Relaxed structures from a DFT study of one Cl2 molecule in phosphosilicate glass with one P to eight Si (modelled as Si32P4O74)

They can include metastable forms, forms that only their symmetry keeps from distorting, and reference structures, such as a clean host or a free molecule. Many lattices were held, and may come from another functional. Learned potentials proposed many of the starting structures, and made any amorphous part.

A cell of the film with one added Cl2 (2 Cl, 74 O, 4 P and 32 Si atoms), relaxed in r2SCAN+rVV10:
112
Lattice="12.1253 0.0608 -0.2685 0.059 11.2453 0.1404 -0.2671 0.1407 11.6367" pbc="T T T"
O 11.183 3.574 0.002
O 2.49 4.014 0.07
Si 11.002 7.191 0.081
O 3.037 10.406 0.137
Si 6.451 8.003 0.299
O 5.008 8.728 0.298
Si 9.066 9.679 0.321
O 7.158 1.933 0.657
O 7.611 9.065 0.684
O 5.472 11.269 0.745
Si 3.546 3.085 0.846
Si 4.401 10.084 0.917
O 0.911 0.146 1.28
O 6.346 6.772 1.334
O 11 6.667 1.623
O 9.647 10.438 1.603
O 2.784 1.942 1.686
O 4.361 4.037 1.857
Si 7.621 2.299 2.171
O 8.482 3.684 2.3
Si 1.566 1.141 2.38
O 4.17 9.888 2.493
O 1.685 6.516 2.597
O 8.582 1.189 2.819
O 0.41 2.121 2.913
Si 6.02 6.73 2.921
O 6.253 2.565 3.034
P 10.546 6.926 3.088
Si 9.223 10.92 3.084
Si 5.252 3.833 3.174
O 4.604 7.431 3.343
O 6.081 5.202 3.412
O 9.477 5.85 3.386
O 10.117 8.274 3.397
O 2.196 0.343 3.618
Si 9.229 4.248 3.618
O 7.198 7.551 3.644
O 7.971 10.109 3.668
O 10.684 3.607 3.824
P 1.163 5.952 3.82
Si 4.355 8.978 3.812
O 1.089 4.407 3.918
O 11.809 6.473 3.947
Si 0.096 3.112 4.124
O 10.508 10.874 4.052
O 4.26 3.628 4.434
Si 7.227 8.948 4.456
O 3.057 9.258 4.733
O 5.677 9.415 4.656
O 8.34 4.023 4.944
O 1.989 6.399 5.094
Si 2.258 10.639 5.052
O 0.744 10.284 5.45
Si 11.287 10.565 5.425
O 0.449 2.421 5.534
O 7.964 8.651 5.846
Si 4.482 3.878 6.011
O 2.958 0.185 6.1
O 10.965 0.635 6.187
O 6.033 4.204 6.281
Si 7.629 4.475 6.332
O 10.799 9.291 6.3
O 3.622 5.194 6.511
P 2.16 5.766 6.548
Si 11.755 1.979 6.569
O 7.967 6.038 6.551
O 3.902 2.603 6.775
O 1.099 4.844 6.918
Si 7.965 7.574 7.04
O 10.668 3.061 7.054
Si 3.781 1.043 7.175
O 5.265 0.473 7.398
O 2.283 7.052 7.416
O 8.187 3.584 7.568
O 6.617 7.827 7.859
O 9.265 7.909 7.938
Si 10.447 9.01 7.852
O 0.607 1.554 8.051
Si 9.574 3.101 8.237
O 7.689 11.281 8.376
O 3.054 0.969 8.622
O 10.11 10.404 8.585
O 11.676 8.4 8.699
O 4.305 7.68 8.897
Si 6.157 11.328 8.861
O 9.476 1.695 9.03
Si 2.79 7.247 8.978
Si 1.766 1.799 9.126
Si 5.771 8.261 9.132
O 2.092 3.368 9.223
Si 9.045 11.397 9.242
O 10.055 4.245 9.285
O 5.695 9.861 9.355
Cl 5.542 4.728 9.457
O 2.597 5.849 9.732
O 1.981 8.397 9.737
O 5.964 1.156 9.934
Si 1.763 4.573 10.229
O 0.176 4.957 10.202
Si 0.477 8.651 10.246
O 6.454 7.603 10.443
P 10.893 4.651 10.526
O 1.334 1.299 10.591
Cl 7.17 4.582 10.568
O 10.245 6.052 10.838
O 0.35 10.163 10.792
O 8.735 10.896 10.752
Si 5.601 1.5 11.474
O 4.351 2.536 11.477
O 0.085 7.669 11.482
O 9.737 8.566 11.51
Si 1.301 11.187 11.599

A cell of the film with one added Cl2 (2 Cl, 74 O, 4 P and 32 Si atoms), relaxed in r2SCAN+rVV10:
112
Lattice="12.1253 0.0608 -0.2685 0.059 11.2453 0.1404 -0.2671 0.1407 11.6367" pbc="T T T"
O 11.211 3.513 0.017
Si 11.037 7.22 0.027
O 2.438 4.046 0.063
O 3.112 10.479 0.142
Si 9.096 9.639 0.245
Si 6.45 7.951 0.352
O 5.052 8.759 0.393
O 7.176 2.07 0.463
O 7.661 8.991 0.609
O 5.457 0.098 0.693
Si 3.485 3.129 0.863
Si 4.45 10.136 0.967
O 0.939 0.091 1.323
O 6.368 6.782 1.45
O 11.069 6.907 1.621
O 9.71 10.301 1.564
O 2.717 1.972 1.674
O 4.234 4.083 1.926
Si 7.634 2.324 2.008
O 8.536 3.656 2.265
Si 1.552 1.132 2.403
O 1.723 6.48 2.544
O 4.157 9.931 2.531
O 8.52 1.109 2.572
O 6.235 2.607 2.804
O 0.358 2.054 2.966
Si 6.009 6.735 3.023
Si 9.225 10.885 2.987
P 10.589 6.964 3.095
Si 5.228 3.819 3.16
O 9.54 5.838 3.237
O 4.601 7.469 3.405
O 6.015 5.194 3.469
O 2.252 0.389 3.637
Si 9.244 4.264 3.58
O 10.134 8.251 3.578
O 8.007 10.052 3.616
O 1.103 4.367 3.843
P 1.199 5.914 3.766
O 7.192 7.51 3.795
Si 4.369 9.024 3.847
O 10.68 3.603 3.877
O 11.855 6.441 3.908
O 10.521 10.922 3.951
Si 0.092 3.105 4.141
O 4.363 3.47 4.487
Si 7.244 8.97 4.496
O 5.702 9.471 4.656
O 3.089 9.307 4.792
O 8.306 4.125 4.886
O 2.039 6.334 5.04
Si 2.257 10.674 5.062
Si 11.287 10.592 5.326
Cl 6.662 1.233 5.36
O 0.732 10.275 5.358
O 0.489 2.489 5.578
Cl 8.597 1.056 5.732
O 7.93 8.767 5.93
O 2.842 0.255 6.15
O 11.016 0.683 6.092
Si 4.544 3.814 6.055
O 10.768 9.368 6.242
O 6.031 4.369 6.333
Si 7.638 4.579 6.297
O 3.538 5.037 6.505
P 2.133 5.716 6.509
O 8.046 6.127 6.489
Si 11.772 2.02 6.585
O 4.127 2.5 6.873
O 0.995 4.891 6.88
O 10.675 3.076 7.104
Si 8.018 7.628 7.065
Si 3.747 0.974 7.259
O 2.324 7.008 7.359
O 8.192 3.693 7.537
O 5.127 11.358 7.67
Si 10.47 9.101 7.806
O 9.339 7.953 7.931
O 6.716 7.765 7.977
O 0.555 1.517 8.091
Si 9.529 3.139 8.239
O 7.582 11.213 8.438
O 10.076 10.486 8.531
O 11.751 8.541 8.604
O 2.995 0.992 8.688
O 4.347 7.566 8.844
Si 2.81 7.211 8.924
O 9.346 1.726 8.997
Si 6.064 11.171 8.959
Si 8.915 0.171 9.084
Si 1.701 1.807 9.172
O 2.013 3.379 9.213
Si 5.795 8.121 9.216
O 9.961 4.242 9.356
O 5.757 9.704 9.556
O 2.543 5.849 9.714
O 2.042 8.409 9.662
O 5.806 1.092 9.927
Si 1.703 4.587 10.222
O 0.111 4.947 10.186
Si 0.539 8.674 10.178
O 6.349 7.387 10.546
O 1.288 1.326 10.648
P 10.858 4.619 10.568
O 8.736 10.927 10.75
O 0.432 10.15 10.807
O 10.228 6.008 10.947
O 9.777 8.576 11.339
O 0.109 7.632 11.353
Si 5.559 1.55 11.458
O 4.313 2.596 11.502
Si 1.342 11.192 11.632

A cell of the film with one added Cl2 (2 Cl, 74 O, 4 P and 32 Si atoms), relaxed in r2SCAN+rVV10:
112
Lattice="12.1253 0.0608 -0.2685 0.059 11.2453 0.1404 -0.2671 0.1407 11.6367" pbc="T T T"
O 7.955 8.264 -0.053
Si 11.189 7.359 0.017
O 10.42 8.755 -0.032
O 11.265 4.242 0.167
Si 8.986 9.482 0.239
Si 6.47 7.778 0.333
Cl 10.987 2.063 0.375
O 7.166 2.23 0.469
Cl 10.968 0.089 0.781
Si 3.541 3.295 0.806
O 5.632 9.063 0.758
O 5.478 0.38 0.965
Si 4.669 10.27 1.113
O 6.425 6.711 1.527
O 11.071 6.723 1.511
O 1.62 11.255 1.559
O 2.813 2.236 1.781
O 4.385 4.263 1.795
O 8.733 9.926 1.765
Si 7.579 2.357 2.048
O 8.563 3.621 2.326
O 1.79 6.21 2.373
Si 1.845 1.173 2.502
O 8.325 1.059 2.618
O 4.129 9.993 2.593
O 6.218 2.679 2.892
P 10.675 6.871 3.013
O 0.489 1.863 3.062
Si 5.222 3.928 3.134
Si 5.994 6.791 3.08
Si 8.846 10.798 3.132
O 9.625 5.767 3.296
O 4.538 7.49 3.341
O 10.262 8.192 3.44
Si 9.314 4.191 3.631
O 6.021 5.264 3.589
P 1.273 5.739 3.637
O 2.535 0.542 3.814
O 1.128 4.211 3.823
O 11.969 6.364 3.788
O 10.728 3.458 3.862
O 7.094 7.654 3.887
Si 4.202 9 3.865
O 10.253 10.843 3.941
Si 0.141 2.951 4.189
O 7.76 10.221 4.171
O 4.244 3.581 4.376
O 2.811 9.23 4.66
Si 6.975 8.989 4.805
O 2.166 6.187 4.868
O 5.405 9.401 4.884
O 8.405 4.048 4.963
Si 2.18 10.68 5.06
O 0.585 10.518 5.162
Si 11.139 10.663 5.277
O 0.485 2.386 5.663
Si 4.497 3.732 5.963
O 10.811 0.731 6.063
O 6.045 4.08 6.282
Si 7.633 4.438 6.342
O 7.547 8.64 6.263
O 10.807 9.412 6.256
P 2.16 5.646 6.369
O 2.838 11.214 6.434
O 3.583 4.998 6.513
Si 11.722 1.925 6.649
O 3.972 2.384 6.643
O 7.902 6.01 6.598
O 1.013 4.82 6.704
Si 3.717 0.894 7.212
O 2.248 6.979 7.169
O 10.739 3.053 7.262
Si 7.999 7.471 7.277
O 5.13 0.2 7.499
O 8.215 3.581 7.6
O 9.482 7.819 7.813
Si 10.513 9.069 7.809
O 0.506 1.323 8.143
Si 9.552 3.083 8.35
O 4.388 7.575 8.375
O 7.561 11.261 8.442
O 7.007 7.502 8.536
O 11.817 8.605 8.646
O 9.992 10.377 8.606
O 3.026 1.016 8.663
Si 2.871 7.17 8.68
Si 6.045 11.145 8.969
O 9.366 1.659 9.097
O 1.869 3.337 9.135
Si 1.689 1.743 9.164
Si 5.673 8.034 9.231
Si 8.923 11.353 9.294
O 9.95 4.233 9.467
O 2.653 5.784 9.47
O 2.16 8.329 9.528
O 5.706 9.638 9.463
O 5.773 0.977 10.036
O 0.141 5.073 10.017
Si 1.73 4.62 10.082
Si 0.712 8.673 10.155
P 10.884 4.965 10.457
O 10.28 6.405 10.589
O 1.479 1.303 10.703
O 5.535 7.277 10.654
O 0.767 10.129 10.825
O 8.539 10.817 10.785
O 4.312 2.691 11.426
O 0.299 7.661 11.373
Si 5.562 1.65 11.495
O 2.205 4.28 11.579
O 3.222 10.559 11.646
Si 1.709 11.147 11.641

A cell of the film with one added Cl2 (2 Cl, 74 O, 4 P and 32 Si atoms), relaxed in r2SCAN+rVV10:
112
Lattice="12.1253 0.0608 -0.2685 0.059 11.2453 0.1404 -0.2671 0.1407 11.6367" pbc="T T T"
O 11.315 3.677 0.036
Si 11.155 7.295 0.087
Si 8.992 9.504 0.219
Si 6.416 7.8 0.28
O 7.149 2.224 0.455
O 5.483 9.002 0.728
Si 3.619 3.37 0.823
Cl 11.157 0.123 0.927
O 5.48 0.344 0.931
Si 4.605 10.274 1.048
O 1.738 0.266 1.275
O 6.454 6.738 1.477
O 4.509 4.382 1.726
O 11.013 6.846 1.652
O 8.84 9.937 1.766
O 2.96 2.404 1.93
Si 7.555 2.369 2.03
Cl 12.043 9.805 1.967
O 8.525 3.644 2.287
Si 1.912 1.315 2.467
O 1.659 6.433 2.452
O 4.031 10.012 2.522
O 8.328 1.077 2.579
O 0.508 1.994 2.91
O 6.203 2.699 2.889
Si 6.005 6.834 3.027
Si 5.263 4.002 3.107
P 10.572 6.917 3.144
Si 8.843 10.824 3.133
O 9.541 5.78 3.325
O 4.532 7.511 3.281
Si 9.262 4.195 3.605
O 6.093 5.317 3.566
P 1.187 5.856 3.692
O 10.103 8.184 3.664
O 2.465 0.582 3.786
O 10.691 3.484 3.776
O 1.074 4.318 3.768
O 7.083 7.725 3.822
Si 4.155 9.02 3.795
O 11.877 6.415 3.913
O 10.22 10.889 3.988
Si 0.112 3.023 4.076
O 7.712 10.279 4.133
O 4.244 3.718 4.333
O 2.765 9.253 4.598
Si 6.934 9.038 4.759
O 5.36 9.444 4.807
O 8.376 4.01 4.945
O 2.107 6.237 4.92
Si 2.163 10.709 5.034
O 0.574 10.56 5.229
Si 11.121 10.704 5.319
O 0.442 2.417 5.533
Si 4.494 3.805 5.926
O 10.787 0.784 6.077
O 7.504 8.675 6.215
O 6.033 4.167 6.269
Si 7.632 4.471 6.319
O 10.796 9.452 6.294
P 2.115 5.647 6.404
O 2.909 11.223 6.372
O 4.011 2.408 6.535
O 3.552 5.028 6.527
O 7.955 6.044 6.526
Si 11.712 2.011 6.562
O 0.992 4.778 6.705
Si 3.776 0.928 7.134
O 10.719 3.117 7.19
O 2.155 6.964 7.232
Si 7.97 7.503 7.223
O 5.194 0.249 7.453
O 8.198 3.614 7.581
O 9.413 7.895 7.833
Si 10.49 9.104 7.843
O 0.574 1.454 8.004
Si 9.559 3.138 8.312
O 6.924 7.471 8.436
O 4.31 7.638 8.356
O 7.599 11.265 8.496
O 3.077 1.086 8.577
O 10.032 10.436 8.634
Si 2.812 7.211 8.72
O 11.768 8.598 8.691
Si 6.061 11.161 8.947
Si 1.741 1.835 9.045
O 9.401 1.72 9.087
O 1.963 3.42 9.112
Si 8.912 0.171 9.182
Si 5.634 8.046 9.174
O 9.966 4.286 9.403
O 5.7 9.65 9.409
O 2.647 5.849 9.552
O 2.103 8.371 9.567
O 5.764 0.982 10.017
Si 1.748 4.646 10.122
O 0.156 5.04 10.112
Si 0.653 8.686 10.209
O 1.447 1.337 10.542
P 10.918 4.74 10.551
O 5.531 7.273 10.592
O 10.305 6.149 10.893
O 0.723 10.151 10.877
O 8.671 10.93 10.854
O 4.311 2.684 11.432
O 0.244 7.649 11.404
Si 5.554 1.637 11.48
O 7.577 8.561 11.531
O 10.052 8.78 11.485
O 3.232 10.603 11.511
Si 1.736 11.229 11.522
O 2.238 4.296 11.612

A cell of the film with one added Cl2 (2 Cl, 74 O, 4 P and 32 Si atoms), relaxed in r2SCAN+rVV10:
112
Lattice="12.0731 -0.0934 -0.0073 -0.094 11.4388 0.0469 -0.0072 0.0464 11.8446" pbc="T T T"
O 0.395 0.659 0.064
O 3.041 1.063 0.145
Si 4.079 5.96 0.174
O 5.585 1.657 0.338
O 1.32 3.07 0.394
Si 8.578 10.193 0.426
O 9.946 11.034 0.364
Si 7.162 1.422 0.48
O 7.573 4.855 0.469
O 7.35 11.245 0.575
Si 1.594 1.5 0.68
Si 1.429 4.623 0.733
O 10.005 2.782 0.765
P 6.934 6.122 0.791
O 4.006 9.87 0.763
O 2.986 5.028 0.902
O 5.404 6.046 1.138
O 8.62 9.24 1.739
O 7.675 2.192 1.824
O 7.572 6.826 2.049
O 6.059 8.892 2.056
Si 9.186 2.684 2.168
O 0.662 4.868 2.161
Si 4.648 9.629 2.203
O 1.514 1.187 2.254
O 0.736 7.431 2.38
Si 7.504 8.396 2.539
O 9.403 4.069 2.999
O 4.852 11.061 2.959
O 9.753 1.532 3.138
P 0.568 6.154 3.055
O 3.692 8.696 3.135
Si 1.066 0.294 3.497
O 1.733 10.328 3.607
O 11.482 11.244 3.642
O 11.25 5.876 3.752
O 1.668 5.849 4.148
O 7.7 8.565 4.134
Si 10.229 0.45 4.209
Si 10.309 4.619 4.219
Si 2.786 9.36 4.314
O 9.013 10.779 4.53
Si 4.987 11.177 4.572
O 1.5 1.249 4.726
O 11.324 3.492 4.807
O 4.79 1.292 4.948
O 6.453 10.741 5.031
Si 7.821 9.877 5.111
O 2.07 8.237 5.226
O 3.816 10.255 5.223
O 4.053 6.598 5.335
Si 2.419 6.661 5.341
O 9.349 5.088 5.442
Cl 11.116 8.807 5.491
O 10.565 1.135 5.642
Si 11.185 2.545 6.127
O 5.072 3.389 6.18
Si 1.671 1.406 6.295
P 4.651 1.902 6.384
O 3.121 2.025 6.646
Si 5.008 6.852 6.636
O 6.126 5.695 6.661
O 1.899 5.963 6.709
O 5.792 8.245 6.713
O 8.015 9.474 6.678
O 7.629 3.587 6.823
O 0.539 2.398 6.855
Si 9.045 4.367 6.87
O 1.454 11.326 6.948
Cl 11.136 7.559 7.031
Si 6.166 4.16 7.136
O 10.202 3.277 7.171
O 5.396 1.217 7.432
Si 6.853 8.978 7.709
O 4.036 6.81 7.939
O 9.001 5.417 8.088
Si 2.682 5.934 8.13
O 3.486 10.567 8.089
P 1.997 10.937 8.362
O 6.092 10.185 8.461
O 3.143 4.445 8.56
O 5.758 4.05 8.69
O 1.266 9.585 8.677
O 7.416 8.004 8.884
Si 4.701 10.48 9.202
O 1.906 0.546 9.322
O 11.339 5.651 9.26
O 1.786 6.568 9.29
Si 9.752 5.433 9.522
Si 4.396 4.144 9.563
O 4.842 0.295 10.139
Si 0.425 6.447 10.14
O 4.28 9.191 10.107
Si 0.598 9.414 10.191
O 11.477 10.397 10.235
O 4.078 2.798 10.332
O 9.588 4.02 10.258
O 9.194 6.721 10.333
O 10.496 1.506 10.378
Si 8.02 7.83 10.377
O -0.05 7.961 10.42
O 4.531 5.376 10.608
O 8.443 9.281 10.953
Si 11.141 0.21 11.12
O 8 2.058 11.065
Si 9.518 2.633 11.056
Si 4.36 1.448 11.15
O 1.847 9.532 11.214
Si 3.367 9.016 11.428
O 0.693 5.576 11.465
O 6.925 7.244 11.47
O 3.419 7.458 11.833

A cell of the film with one added Cl2 (2 Cl, 74 O, 4 P and 32 Si atoms), relaxed in r2SCAN+rVV10:
112
Lattice="12.0731 -0.0934 -0.0073 -0.094 11.4388 0.0469 -0.0072 0.0464 11.8446" pbc="T T T"
O 0.397 0.657 0.116
O 3.034 1.095 0.11
Si 4.073 5.994 0.138
O 5.592 1.65 0.267
Si 7.16 1.402 0.432
O 1.297 3.095 0.355
Si 8.579 10.182 0.408
O 9.941 11.034 0.361
O 7.529 4.831 0.464
O 7.344 11.228 0.539
Si 1.601 1.537 0.674
Si 1.413 4.641 0.732
O 4.043 9.902 0.74
O 9.995 2.756 0.792
O 2.968 5.054 0.823
P 6.918 6.112 0.783
O 5.386 6.078 1.117
O 8.606 9.229 1.721
O 7.648 2.166 1.795
O 7.572 6.805 2.04
O 6.052 8.866 2.074
Si 9.161 2.624 2.184
O 0.706 4.845 2.199
Si 4.647 9.621 2.192
O 1.571 1.277 2.259
O 0.732 7.411 2.385
Si 7.505 8.373 2.531
Cl 5.395 3.362 2.922
O 9.352 4.001 3.031
O 4.877 11.032 2.985
P 0.535 6.143 3.065
O 3.648 8.684 3.077
O 9.67 1.446 3.156
Si 1.126 0.376 3.495
Cl 3.575 3.788 3.585
O 1.827 10.432 3.607
O 11.549 11.31 3.61
O 11.18 5.859 3.683
O 7.73 8.526 4.125
Si 10.272 0.406 4.214
Si 10.28 4.597 4.21
O 1.55 5.861 4.243
Si 2.791 9.361 4.286
O 9.154 10.652 4.589
Si 5.037 11.101 4.6
O 1.53 1.321 4.741
O 11.319 3.491 4.798
O 6.539 10.729 5.013
O 4.784 1.177 5.05
Si 7.884 9.824 5.115
O 1.961 8.292 5.17
O 3.901 10.12 5.227
O 9.358 5.1 5.446
Si 2.325 6.73 5.382
O 3.959 6.675 5.356
O 10.594 1.125 5.636
Si 11.192 2.543 6.122
O 5.101 3.295 6.223
Si 1.677 1.418 6.316
P 4.662 1.825 6.465
O 6.034 5.668 6.603
Si 4.963 6.868 6.628
O 3.134 1.977 6.73
O 5.811 8.222 6.693
O 8.044 9.417 6.684
O 7.634 3.62 6.827
O 1.82 6.097 6.787
O 0.543 2.414 6.867
Si 9.057 4.377 6.873
O 1.429 11.318 6.922
Si 6.157 4.157 7.129
O 10.197 3.265 7.16
O 5.401 1.158 7.529
Si 6.86 8.947 7.702
O 4.024 6.864 7.956
O 3.467 10.543 8.049
O 9.043 5.433 8.084
Si 2.67 5.991 8.169
P 1.981 10.919 8.333
O 6.094 10.164 8.432
O 3.158 4.487 8.519
O 5.773 4.076 8.69
O 1.245 9.571 8.659
O 7.413 7.978 8.884
Si 4.697 10.49 9.154
O 1.897 0.528 9.294
O 11.369 5.653 9.272
O 1.819 6.566 9.392
Si 4.398 4.176 9.54
Si 9.785 5.437 9.524
O 4.807 0.302 10.095
O 4.285 9.209 10.078
Si 0.417 6.466 10.18
Si 0.604 9.431 10.191
O 11.494 10.423 10.241
O 4.067 2.825 10.296
O 9.607 4.029 10.274
O 9.212 6.718 10.335
O 10.531 1.524 10.397
Si 8.03 7.816 10.373
O -0.057 7.987 10.427
O 4.539 5.414 10.576
O 8.459 9.273 10.934
O 8.024 2.049 11.043
Si 11.155 0.22 11.142
Si 4.348 1.464 11.101
Si 9.536 2.638 11.066
O 1.863 9.564 11.2
Si 3.385 9.052 11.409
O 0.615 5.617 11.531
O 6.939 7.238 11.466
O 3.425 7.497 11.821

A cell of the film with one added Cl2 (2 Cl, 74 O, 4 P and 32 Si atoms), relaxed in r2SCAN+rVV10:
112
Lattice="12.0731 -0.0934 -0.0073 -0.094 11.4388 0.0469 -0.0072 0.0464 11.8446" pbc="T T T"
O 3.057 1.067 0.101
O 5.595 1.715 0.22
Si 4.091 5.913 0.171
O 0.415 0.597 0.263
O 1.314 3.063 0.346
Si 7.155 1.437 0.444
O 7.609 4.827 0.429
Si 8.533 10.204 0.389
O 9.898 11.052 0.358
O 7.302 11.252 0.545
Si 1.642 1.516 0.706
Si 1.431 4.609 0.735
O 4.069 9.858 0.724
P 6.954 6.082 0.762
O 9.984 2.802 0.896
O 2.992 4.999 0.913
O 5.429 5.97 1.119
O 8.58 9.242 1.696
O 7.6 2.193 1.819
O 7.6 6.791 2.013
O 6.034 8.803 2.08
O 0.668 4.828 2.171
Si 4.653 9.598 2.184
O 1.685 1.311 2.301
Si 9.096 2.657 2.251
O 0.712 7.396 2.326
Si 7.51 8.357 2.509
O 4.897 11.021 2.946
P 0.52 6.136 3.026
O 9.286 4.031 3.107
O 3.631 8.702 3.083
O 9.572 1.471 3.232
O 11.627 -0.041 3.486
Si 1.128 0.401 3.493
O 1.773 10.425 3.623
O 11.174 5.872 3.67
O 7.752 8.527 4.096
Si 10.27 0.43 4.224
Si 10.268 4.632 4.238
O 1.562 5.867 4.183
Si 2.78 9.385 4.29
O 9.19 10.647 4.633
Si 5.053 11.123 4.558
O 1.522 1.315 4.761
O 11.32 3.526 4.803
O 4.81 1.226 4.951
O 6.549 10.731 4.979
Si 7.892 9.817 5.096
O 1.983 8.295 5.178
O 3.889 10.183 5.204
O 3.947 6.624 5.316
Si 2.316 6.719 5.344
O 9.387 5.155 5.497
O 10.669 1.141 5.627
Si 11.217 2.572 6.124
O 5.093 3.352 6.119
Si 1.685 1.441 6.329
P 4.689 1.869 6.369
O 6.058 5.695 6.566
Si 4.942 6.852 6.588
O 8.006 9.338 6.643
O 3.169 1.98 6.688
O 1.797 6.081 6.743
O 5.747 8.228 6.659
O 7.628 3.643 6.8
O 0.576 2.47 6.87
Si 9.06 4.388 6.894
O 1.417 11.359 6.974
Si 6.144 4.178 7.076
O 10.208 3.279 7.161
O 5.467 1.218 7.42
Si 6.822 8.912 7.672
Cl 8.233 0.812 7.784
O 4.01 6.817 7.919
O 9.018 5.402 8.138
Si 2.636 5.981 8.132
O 3.451 10.557 8.079
O 6.053 10.125 8.403
P 1.97 10.945 8.378
Cl 9.724 11.178 8.353
O 3.085 4.473 8.514
O 5.708 4.078 8.622
O 1.226 9.599 8.696
O 7.372 7.953 8.867
Si 4.684 10.432 9.17
O 11.362 5.664 9.284
O 1.802 6.61 9.339
O 1.904 0.545 9.351
Si 4.346 4.137 9.499
Si 9.782 5.448 9.563
O 4.841 0.249 10.104
O 4.28 9.139 10.071
O 4.036 2.751 10.199
Si 0.429 6.468 10.172
Si 0.62 9.418 10.238
O 9.206 6.754 10.337
O 11.54 10.435 10.338
O 9.643 4.063 10.356
Si 7.996 7.822 10.358
O 10.652 1.609 10.54
O -0.061 7.98 10.452
O 4.496 5.324 10.592
O 8.386 9.289 10.921
Si 4.356 1.44 11.069
O 8.084 2.052 11.085
Si 11.183 0.237 11.231
Si 9.581 2.678 11.159
O 1.89 9.501 11.229
O 6.912 7.212 11.449
Si 3.408 8.979 11.42
O 0.702 5.596 11.495
O 3.467 7.43 11.85

A cell of the film with one added Cl2 (2 Cl, 74 O, 4 P and 32 Si atoms), relaxed in r2SCAN+rVV10:
112
Lattice="12.0731 -0.0934 -0.0073 -0.094 11.4388 0.0469 -0.0072 0.0464 11.8446" pbc="T T T"
O 2.986 1.042 0.144
O 3.449 7.487 0.081
O 5.544 1.743 0.241
Si 4.094 6.03 0.232
Si 8.553 10.261 0.247
O 9.914 11.107 0.187
Si 7.122 1.445 0.312
O 7.28 11.268 0.261
O 1.364 3.146 0.495
O 7.65 4.897 0.51
Si 1.546 1.543 0.649
O 10.026 2.654 0.583
P 6.99 6.18 0.694
Si 1.47 4.679 0.926
O 3.71 9.974 0.908
O 3.027 5.11 1.013
O 5.476 6.105 1.112
O 5.972 8.986 1.632
O 7.732 2.074 1.693
O 8.566 9.469 1.66
O 7.647 7.051 1.828
Si 9.278 2.477 2.016
O 1.419 1.133 2.192
Si 4.636 9.697 2.173
Si 7.381 8.6 2.308
O 0.815 4.818 2.421
O 0.657 7.383 2.628
O 9.831 1.273 2.944
O 9.614 3.82 2.866
O 4.963 11.115 2.915
P 0.55 6.097 3.295
O 3.914 8.706 3.254
Si 1.141 0.217 3.459
O 1.947 10.335 3.547
O 11.599 11.055 3.629
O 11.214 5.687 3.907
O 7.265 8.887 3.889
Si 10.304 0.248 4.086
Si 10.402 4.289 4.187
Cl 6.84 5.751 4.353
Si 2.964 9.416 4.374
O 9.129 10.542 4.42
O 1.58 5.892 4.471
Si 5.066 11.369 4.515
O 1.548 1.193 4.683
O 4.745 1.477 4.838
O 11.465 3.24 4.825
Si 7.731 10.014 4.981
O 6.583 11.154 4.989
O 3.977 10.387 5.226
O 9.316 4.482 5.35
O 2.184 8.363 5.314
O 10.528 0.943 5.536
Cl 8.079 6.814 5.469
O 3.952 6.505 5.645
Si 2.345 6.778 5.595
Si 11.184 2.287 6.129
Si 1.722 1.288 6.258
P 4.631 1.945 6.337
O 5.101 3.429 6.303
O 7.889 9.547 6.536
O 3.098 2.069 6.609
O 5.691 8.285 6.758
O 1.628 11.166 6.823
O 0.505 2.106 6.901
Si 9.111 4.125 6.906
Si 4.906 6.898 6.911
O 1.718 6.31 7.02
O 7.602 3.62 7.127
O 10.179 2.947 7.205
O 5.958 5.718 7.186
O 5.342 1.102 7.289
Si 6.115 4.136 7.395
Si 6.817 9.041 7.654
O 9.397 5.376 7.884
O 3.519 10.361 8.141
O 3.919 7.083 8.188
P 2.034 10.795 8.287
Si 2.618 6.132 8.363
O 3.15 4.609 8.55
O 6.127 10.216 8.521
O 1.219 9.482 8.596
O 7.488 8.034 8.738
O 5.665 3.814 8.904
O 1.907 0.446 9.193
Si 4.726 10.504 9.255
Si 9.883 5.416 9.427
O 11.488 5.558 9.456
Si 4.275 4.168 9.648
O 1.851 6.592 9.68
O 4.764 0.433 10.033
O 10.427 1.503 10.143
O 9.523 4.022 10.124
O 9.239 6.713 10.148
Si 0.561 9.403 10.129
O 11.489 10.434 10.127
Si 8.055 7.805 10.235
O 4.402 9.308 10.308
O 3.782 2.873 10.418
Si 0.417 6.478 10.402
O 11.934 7.9 10.477
O 4.479 5.411 10.662
O 7.934 2.127 10.908
Si 9.477 2.616 10.882
O 8.477 9.229 10.872
Si 11.123 0.275 10.952
Si 4.261 1.508 11.121
O 1.829 9.531 11.117
O 6.932 7.156 11.256
Si 3.332 9.083 11.497
O 0.335 0.871 11.743
O 0.624 5.703 11.797
